Relaxed point defects in LuAlO3 (Pnma)

Each is one defect in a periodic cell, named by the atoms that it adds and removes. Nearby atoms may have rearranged, and its site needn't be the most stable one. Unless it was free, the lattice is the bulk crystal's, which may come from another functional.

One interstitial Zn atom (Al16Lu16O48Zn, charge +2), loosely relaxed in r2SCAN:
81
Lattice="0 0 10.188 -5.3296 -7.3072 5.094 5.3296 -7.3072 5.094" pbc="T T T"
Al -2.659 -3.674 2.588
Lu -0.319 -1.854 2.659
O 1.116 -3.256 3.58
O -1.537 -3.353 4.13
O 0.115 -5.481 4.649
Al 0.119 -3.585 5.107
Lu 2.825 -5.481 5.151
Lu -1.845 -5.485 5.396
O 0.18 -1.799 5.568
O -3.734 -6.881 6.045
O 1.633 -7.011 6.155
O 1.63 -3.948 6.156
O 4.257 -6.951 6.593
O -0.961 -6.965 6.673
O -0.962 -3.996 6.671
O -2.522 -9.074 7.115
O 2.819 -9.17 7.224
Al -2.674 -10.917 7.634
Al -2.676 -7.3 7.647
Lu -0.332 -9.086 7.697
Al 2.697 -7.33 7.652
Lu 0.426 -5.483 7.668
Lu -0.332 -1.869 7.698
O -2.796 -5.48 8.054
O 2.578 -5.48 8.129
O -4.263 -7.622 8.64
O 1.035 -10.612 8.7
O 1.087 -7.65 8.689
O 1.087 -3.313 8.689
O -1.627 -10.475 9.134
O 3.759 -7.689 9.154
O -1.597 -7.615 9.179
O -1.596 -3.347 9.177
O -0.478 -12.799 9.482
Zn 1.295 -12.773 9.764
O -0.114 -5.48 9.764
Lu 2.326 -9.154 10.086
Al -0.184 -10.801 10.177
Lu -2.975 -9.049 10.159
Al -0.002 -7.3 10.215
Al 5.304 -7.328 10.167
Lu -2.314 -5.481 10.23
Al -0.002 -3.66 10.215
Lu 2.956 -5.479 10.296
O 0.123 -9.099 10.7
O 0.123 -1.858 10.696
O 1.594 -11.381 11.145
O 1.575 -6.966 11.225
O -3.731 -6.929 11.224
O 1.574 -3.992 11.226
O -1.075 -11.319 11.685
O 4.215 -6.996 11.686
O -1.097 -6.922 11.748
O -1.097 -4.037 11.747
O 2.808 -9.194 12.21
O -2.509 -9.099 12.317
Lu 0.36 -5.482 12.634
Lu 0.285 -12.789 12.721
Al 2.655 -10.968 12.74
Al -2.633 -10.938 12.746
Al 2.655 -7.352 12.728
Al -2.66 -7.288 12.776
Lu -0.319 -9.103 12.851
O 2.518 -5.48 13.175
O -2.846 -5.481 13.356
O 1.069 -10.646 13.736
O -4.292 -7.66 13.789
O 1.115 -7.704 13.767
O -1.57 -10.58 14.248
O 3.701 -7.798 14.227
O -1.536 -7.609 14.32
O -0.156 -12.787 14.878
Lu -3.005 -9.112 15.179
Al -0.024 -10.939 15.261
Lu 2.356 -9.218 15.253
Al 5.148 -7.458 15.265
Al 0.123 -7.375 15.296
O 0.181 -9.162 15.756
O 1.597 -11.34 16.321
O -1.113 -11.271 16.78
Lu 0.237 -12.792 17.5

One interstitial Zn atom (Al16Lu16O48Zn), loosely relaxed in r2SCAN:
81
Lattice="0 0 10.188 -5.3296 -7.3072 5.094 5.3296 -7.3072 5.094" pbc="T T T"
Lu -0.326 -1.783 2.619
O 1.085 -3.264 3.557
O -1.543 -3.277 4.026
O -0.073 -5.487 4.551
Lu -2.155 -5.488 5.05
Lu 2.941 -5.487 5.127
Al 0.03 -3.622 5.068
O 0.148 -1.817 5.568
O -3.526 -7.091 5.89
O 1.543 -6.969 6.084
O 1.543 -4.006 6.084
O -1.029 -6.998 6.571
O 4.098 -7.009 6.559
O -1.029 -3.976 6.571
O -2.532 -9.13 7.154
O 2.79 -9.146 7.193
Al 2.525 -7.369 7.588
Al -2.657 -7.316 7.628
Lu 0.194 -5.487 7.583
Al -2.655 -3.659 7.627
Al 2.527 -3.607 7.588
Al -2.686 -10.926 7.655
Lu -0.358 -9.153 7.708
Lu -0.357 -1.821 7.71
O -2.51 -5.488 8.057
O 2.362 -5.488 8.103
O 1.047 -10.619 8.614
O -4.222 -7.671 8.691
O 1.056 -7.71 8.669
O 1.059 -3.265 8.67
O 3.771 -7.544 9.138
O -1.612 -10.596 9.154
O -1.565 -7.692 9.153
O -1.564 -3.285 9.152
O -0.195 -12.794 9.642
O -0.127 -5.487 9.753
Lu -2.976 -9.127 10.112
Lu 2.342 -9.148 10.091
Al -0.036 -10.978 10.159
Al -0.009 -7.339 10.188
Lu -2.336 -5.486 10.234
Al -0.009 -3.635 10.188
Al -5.279 -7.339 10.257
Lu 2.941 -5.486 10.444
O 0.147 -9.17 10.671
O 0.147 -1.804 10.67
O 1.804 -11.192 10.987
O -3.684 -6.994 11.209
O 1.573 -6.997 11.21
O 1.571 -3.978 11.212
O -1.233 -11.275 11.651
O -1.073 -6.975 11.697
O -1.074 -4 11.696
Zn 1.087 -12.793 11.785
O 4.238 -7.011 11.757
O 2.799 -9.152 12.248
O -2.538 -9.136 12.286
Lu 0.312 -5.487 12.597
Al 2.644 -7.356 12.749
Al -2.658 -7.327 12.726
Al -2.659 -3.647 12.727
Lu -0.325 -9.192 12.808
O 2.498 -5.487 13.143
Lu -0.76 -12.796 13.241
O -2.783 -5.487 13.183
O -4.282 -7.663 13.706
O 1.083 -7.709 13.743
O 1.11 -10.609 13.786
O -1.557 -10.739 14.23
O -1.543 -7.697 14.214
O 3.717 -7.686 14.25
O -0.048 -12.794 15.187
Lu 2.354 -9.155 15.206
Lu -2.987 -9.136 15.185
Al 0.03 -7.352 15.256
Al 5.296 -7.303 15.253
Al 0.051 -10.943 15.351
O 0.149 -9.157 15.754
O 1.644 -11.287 16.305
O -1.093 -11.27 16.849
Lu 0.355 -12.794 17.694

One interstitial Zn atom (Al16Lu16O48Zn, charge -2), loosely relaxed in r2SCAN:
81
Lattice="0 0 10.188 -5.3296 -7.3072 5.094 5.3296 -7.3072 5.094" pbc="T T T"
Al 2.657 -3.674 2.593
Lu -0.335 -1.835 2.67
O 1.091 -3.256 3.601
O -1.575 -3.329 4.102
O -0.063 -5.465 4.635
Al 0.061 -7.275 5.139
Al 0.047 -3.661 5.103
Lu -2.222 -5.451 5.154
Lu 3.114 -5.319 5.265
O 0.107 -1.816 5.512
O 1.617 -6.915 6.14
O -3.679 -6.98 6.153
O 1.586 -3.913 6.18
O 4.232 -7.025 6.57
O -1.034 -6.933 6.672
O -1.004 -4.008 6.667
O -2.504 -9.132 7.239
O 2.819 -9.147 7.18
Al 2.671 -7.311 7.626
Lu 0.378 -5.479 7.604
Lu -0.319 -1.941 7.638
Al 2.657 -10.955 7.677
Al -2.658 -7.271 7.68
Al -2.648 -3.656 7.706
Lu -0.336 -9.108 7.762
O 2.561 -5.458 8.122
O -2.84 -5.482 8.179
O 1.107 -10.446 8.69
O -4.269 -7.65 8.666
O 1.078 -7.619 8.671
O 1.055 -3.341 8.704
O 3.737 -7.676 9.126
O -1.579 -7.646 9.2
O -1.609 -3.451 9.233
O -1.605 -10.56 9.263
O -0.099 -5.495 9.761
Zn 0.661 -12.765 9.914
Lu -3.032 -9.077 10.131
Lu 2.361 -9.13 10.147
Al 5.289 -7.289 10.148
Al 0.038 -7.287 10.221
Al 0.021 -3.669 10.226
Lu -2.276 -5.471 10.346
Lu 2.962 -5.484 10.309
Al -0.061 -10.757 10.384
O 0.179 -9.045 10.737
O 0.178 -1.89 10.748
O -3.746 -6.986 11.166
O 1.609 -6.946 11.241
O 1.601 -4.005 11.24
O 1.701 -11.169 11.32
O -1.036 -7 11.722
O 4.222 -6.977 11.651
O -1.029 -3.96 11.739
O -1.085 -11.076 11.947
O 2.843 -9.157 12.22
O -2.542 -9.084 12.282
Lu 0.336 -12.759 12.588
Lu 0.305 -5.499 12.677
Al -2.683 -10.889 12.829
Al -2.671 -7.31 12.759
Al 2.739 -7.311 12.834
Lu -0.355 -9.079 12.891
O -2.614 -5.483 12.949
O 2.383 -5.458 13.247
O 1.039 -10.584 13.81
O -4.246 -7.852 13.759
O 1.094 -7.689 13.81
O 4.449 -6.183 14.08
O 3.677 -8.24 14.217
O -1.58 -7.611 14.298
O -1.652 -10.537 14.379
O -0.214 -12.766 14.804
Al 5.045 -7.599 15.15
Al -0.069 -10.959 15.306
Lu 2.243 -9.281 15.265
Lu -3.012 -9.051 15.296
O 0.092 -9.113 15.812
O 1.578 -11.283 16.293
O -1.078 -11.327 16.872
Lu 0.407 -12.848 17.611

One interstitial Zn atom (Al16Lu16O48Zn, charge -4), loosely relaxed in r2SCAN:
81
Lattice="0 0 10.188 -5.3296 -7.3072 5.094 5.3296 -7.3072 5.094" pbc="T T T"
Lu -0.302 -1.883 2.564
O 1.087 -3.342 3.514
O -1.424 -3.336 3.956
O -0.127 -5.552 4.593
Al 0.105 -3.757 5.045
Lu 2.943 -5.587 5.175
Lu -2.332 -5.373 5.194
O 0.118 -1.86 5.5
O -3.777 -6.893 6.098
O 1.577 -4.054 6.085
O 1.542 -7.023 6.161
O -1.101 -6.978 6.592
O 4.261 -6.977 6.615
O -0.833 -4.046 6.7
O -2.56 -9.155 7.099
O 2.848 -9.19 7.119
Al 2.663 -7.399 7.642
Al -2.725 -7.291 7.597
Lu 0.308 -5.641 7.648
Al 2.606 -3.758 7.628
Lu -0.017 -1.903 7.658
Lu -0.413 -9.063 7.772
Al -2.447 -3.754 7.769
O 2.452 -5.575 8.132
O 0.805 -10.737 8.248
O -2.796 -5.53 8.212
O -4.246 -7.734 8.626
O 1.098 -7.757 8.706
O 1.108 -3.407 8.714
O -1.764 -10.783 9.013
O -1.694 -7.582 9.048
O 3.839 -7.636 9.059
O -1.547 -3.475 9.313
O -0.29 -12.875 9.534
O -0.078 -5.578 9.769
Al -0.213 -11.022 9.876
Lu -2.869 -9.166 10.063
Al -5.244 -7.291 10.109
Lu 3.033 -5.487 10.222
Al 0.02 -3.74 10.219
O -0.715 -9.236 10.348
Lu -2.215 -5.607 10.281
Lu 3.072 -9.129 10.427
Al 0.251 -7.612 10.361
O 0.174 -1.855 10.62
Zn 1.51 -10.917 11.127
O -3.713 -7.024 11.209
O 1.597 -4.009 11.177
O 1.653 -6.705 11.269
O 1.252 -8.896 11.365
O 4.265 -7.016 11.643
O -1.313 -11.478 11.699
O -1.025 -4.07 11.736
O -1.03 -7.065 11.752
O -2.687 -9.196 12.314
Lu 0.311 -12.719 12.608
Lu -0.341 -9.349 12.622
O 3.231 -9.156 12.637
Lu 0.333 -5.54 12.645
Al 2.619 -3.737 12.657
Al -2.618 -7.352 12.773
Al 2.664 -7.364 12.79
O -2.792 -5.52 13.204
O 2.469 -5.547 13.236
O -4.232 -7.669 13.785
O 1.06 -7.744 13.779
O 1.078 -10.569 13.874
O -1.602 -10.697 14.239
O -1.588 -7.763 14.26
O 3.664 -7.611 14.402
O -0.094 -12.809 14.807
Lu 2.323 -9.202 15.14
Lu -2.968 -9.194 15.175
Al 0.027 -10.984 15.308
Al -0.036 -7.387 15.256
Al 5.296 -7.306 15.269
O 0.126 -9.182 15.842
O 1.663 -11.423 16.23
O -1.149 -11.426 16.714
Lu 0.352 -12.818 17.657
Al 2.606 -10.974 17.834

One interstitial Zn atom (Al16Lu16O48Zn, charge -3, atomic moments summing to 0.7 μB), loosely relaxed in r2SCAN:
81
Lattice="0 0 10.188 -5.3296 -7.3072 5.094 5.3296 -7.3072 5.094" pbc="T T T"
Lu -0.315 -1.873 2.571
O 1.062 -3.34 3.506
O -1.501 -3.339 4.012
O -0.119 -5.552 4.57
Al 0.095 -3.758 5.041
Lu 2.908 -5.601 5.171
Lu -2.296 -5.427 5.191
O 0.105 -1.85 5.475
O -3.769 -6.901 6.086
O 1.58 -4.035 6.075
O 1.532 -7.025 6.165
O -1.104 -6.979 6.562
O 4.262 -6.984 6.626
O -0.819 -4.064 6.699
O -2.553 -9.157 7.097
O 2.846 -9.189 7.114
Al 2.658 -7.403 7.642
Al -2.707 -7.302 7.585
Al 2.605 -3.761 7.622
Lu 0.036 -1.901 7.628
Lu 0.3 -5.664 7.676
Al -2.377 -3.741 7.749
Lu -0.392 -9.12 7.76
O 2.45 -5.576 8.128
O -2.778 -5.517 8.157
O 0.871 -10.734 8.372
O -4.237 -7.71 8.617
O 1.092 -7.774 8.706
O 1.105 -3.415 8.719
O -1.768 -10.766 9.004
O -1.664 -7.579 9.036
O 3.842 -7.621 9.061
O -1.55 -3.491 9.324
O -0.312 -12.87 9.562
O -0.072 -5.584 9.801
Al -0.307 -11.033 9.983
Lu -2.887 -9.154 10.053
Al -5.234 -7.271 10.107
Lu 3.036 -5.481 10.225
Al 0.02 -3.733 10.229
Al 0.221 -7.622 10.346
Lu -2.224 -5.597 10.258
O -0.76 -9.24 10.403
Lu 3.063 -9.062 10.442
O 0.172 -1.856 10.628
Zn 1.509 -10.913 11.145
O -3.714 -7.014 11.204
O 1.601 -4.019 11.176
O 1.23 -8.96 11.346
O 1.682 -6.764 11.255
O 4.277 -7.006 11.638
O -1.308 -11.487 11.682
O -1.035 -7.064 11.754
O -1.031 -4.064 11.757
O -2.715 -9.19 12.32
Lu 0.314 -12.754 12.598
O 3.263 -9.147 12.63
Lu 0.349 -5.552 12.615
Lu -0.371 -9.276 12.668
Al 2.612 -3.728 12.655
Al -2.634 -7.338 12.765
Al 2.697 -7.349 12.804
O -2.795 -5.521 13.214
O 2.479 -5.54 13.221
O 1.079 -10.586 13.803
O -4.243 -7.655 13.785
O 1.069 -7.745 13.765
O -1.599 -10.687 14.225
O -1.585 -7.758 14.25
O 3.649 -7.605 14.416
O -0.095 -12.801 14.781
Lu 2.331 -9.217 15.129
Lu -2.973 -9.192 15.175
Al 0.032 -10.989 15.278
Al -0.019 -7.389 15.253
Al 5.285 -7.311 15.27
O 0.14 -9.19 15.815
O 1.648 -11.411 16.238
O -1.123 -11.402 16.721
Lu 0.347 -12.795 17.695
Al 2.622 -10.977 17.823

One interstitial Zn atom (Al16Lu16O48Zn, charge -1, atomic moments summing to 0.9 μB), loosely relaxed in r2SCAN:
81
Lattice="0 0 10.188 -5.3296 -7.3072 5.094 5.3296 -7.3072 5.094" pbc="T T T"
Lu -0.133 -1.687 2.529
O 1.14 -3.305 3.556
O -1.391 -3.076 3.902
O -0.195 -5.438 4.615
Lu -2.542 -4.568 4.964
Al -5.327 -7.306 5.106
Al -0.019 -7.289 5.08
Lu 2.997 -5.484 5.121
Al 0.073 -3.619 5.06
Zn -2.624 -6.947 5.329
O 0.176 -1.853 5.675
O 1.548 -6.917 6.07
O 1.588 -4.035 6.083
O 4.076 -6.843 6.503
O -1.135 -3.966 6.598
O -4.282 -7.175 6.679
O -0.963 -7.112 6.777
O 2.89 -9.078 7.083
O -2.53 -9.186 7.186
Lu 0.295 -5.479 7.489
Al 2.656 -7.28 7.573
Al 2.657 -3.693 7.601
Lu -0.332 -9.122 7.721
Al -2.713 -7.331 7.767
Lu -0.351 -1.829 7.777
O 2.492 -5.488 8.121
O -2.859 -5.504 8.194
O 1.134 -7.687 8.642
O 1.059 -3.356 8.595
O 1.233 -10.618 8.739
O -4.118 -7.805 8.934
O -1.537 -10.624 9.142
O 3.844 -7.574 9.101
O -1.563 -7.708 9.214
O -1.597 -3.297 9.158
O -0.165 -5.505 9.64
O -0.083 -12.77 9.695
Lu 2.415 -8.954 10.071
Al -0.015 -3.701 10.133
Al -0.029 -10.934 10.202
Lu -2.936 -9.191 10.165
Al 0.014 -7.299 10.159
Lu 3.072 -5.497 10.25
Al -5.252 -7.346 10.267
Lu -2.331 -5.514 10.317
O 0.142 -1.877 10.536
O 0.18 -9.121 10.613
O 1.631 -6.951 11.156
O 1.613 -4.051 11.172
O -3.696 -6.957 11.29
O 1.366 -11.283 11.444
O -1.019 -4.026 11.641
O -1.153 -11.316 11.651
O -1.021 -6.959 11.693
O 4.27 -6.965 11.711
O -2.489 -9.174 12.285
O 2.783 -9.126 12.256
Al -2.547 -3.555 12.589
Lu 0.19 -12.754 12.727
Al 2.677 -7.298 12.715
Lu 0.317 -5.48 12.686
Al 2.628 -10.984 12.815
Lu -0.247 -9.185 12.763
Al -2.594 -7.322 12.764
O -2.693 -5.414 13.078
O 2.526 -5.484 13.167
O -4.254 -7.634 13.721
O 1.109 -7.636 13.73
O 1.109 -10.565 13.84
O -1.404 -7.883 14.115
O -1.5 -10.76 14.203
O 3.751 -7.64 14.228
O -0.042 -12.81 14.903
Lu -2.953 -9.433 15.174
Lu 2.33 -9.081 15.164
Al 0.06 -10.958 15.318
O 0.175 -9.143 15.783
O 1.63 -11.27 16.306
O -1.038 -11.321 16.814
Lu 0.425 -12.807 17.746
Al -2.636 -10.982 17.829

One interstitial Zn atom (Al16Lu16O48Zn, charge +1, atomic moments summing to 0.9 μB), loosely relaxed in r2SCAN:
81
Lattice="0 0 10.188 -5.3296 -7.3072 5.094 5.3296 -7.3072 5.094" pbc="T T T"
Lu -0.312 -1.801 2.609
O 1.089 -3.264 3.571
O -1.55 -3.293 4.041
O -0.052 -5.487 4.568
Lu -2.132 -5.487 5.043
Lu 2.962 -5.486 5.113
Al 0.039 -3.627 5.08
O 0.152 -1.826 5.573
O -3.576 -7.098 5.917
O 1.575 -6.957 6.101
O 1.574 -4.017 6.102
O -1.034 -6.974 6.586
O 4.179 -6.983 6.57
O -1.035 -4.001 6.585
O -2.542 -9.124 7.157
O 2.815 -9.141 7.184
Al 2.558 -7.376 7.602
Al -2.665 -7.318 7.626
Lu 0.272 -5.487 7.567
Al -2.666 -3.657 7.626
Al 2.557 -3.599 7.602
Al -2.691 -10.919 7.662
Lu -0.361 -9.136 7.707
Lu -0.361 -1.838 7.706
O -2.708 -5.488 8.022
O 2.447 -5.487 8.14
O 1.051 -10.603 8.609
O 1.064 -7.692 8.661
O -4.257 -7.638 8.67
O 1.064 -3.282 8.662
O -1.586 -7.665 9.146
O 3.773 -7.544 9.14
O -1.586 -3.311 9.145
O -1.618 -10.596 9.166
O -0.149 -12.795 9.684
O -0.143 -5.488 9.719
Al -0.041 -10.934 10.125
Lu -2.982 -9.107 10.112
Lu 2.341 -9.136 10.087
Al -0.015 -7.324 10.179
Lu -2.35 -5.486 10.215
Al -0.016 -3.652 10.179
Al -5.294 -7.346 10.265
Lu 2.938 -5.486 10.493
O 0.139 -9.148 10.65
O 0.137 -1.827 10.649
O 1.753 -11.186 11.013
O -3.693 -6.994 11.206
O 1.563 -6.993 11.217
O 1.562 -3.981 11.219
Zn 1.069 -12.796 11.661
O -1.151 -11.299 11.664
O -1.077 -6.967 11.694
O -1.078 -4.009 11.693
O 4.234 -7.023 11.768
O 2.788 -9.157 12.251
O -2.516 -9.141 12.277
Lu 0.306 -5.486 12.606
Al -2.655 -7.325 12.723
Al -2.655 -3.65 12.723
Lu -0.313 -9.173 12.797
Al 2.638 -7.362 12.756
O 2.508 -5.487 13.136
Lu -0.713 -12.793 13.239
O -2.79 -5.487 13.184
O -4.28 -7.679 13.702
O 1.073 -10.644 13.765
O 1.088 -7.71 13.757
O -1.556 -10.737 14.233
O -1.551 -7.683 14.23
O 3.711 -7.686 14.26
O -0.082 -12.794 15.203
Lu 2.348 -9.175 15.206
Lu -2.99 -9.148 15.181
Al 5.288 -7.348 15.219
Al 0.038 -7.347 15.267
Al 0.036 -10.935 15.359
O 0.153 -9.148 15.761
O 1.635 -11.287 16.302
O -1.097 -11.258 16.861
Lu 0.356 -12.793 17.698
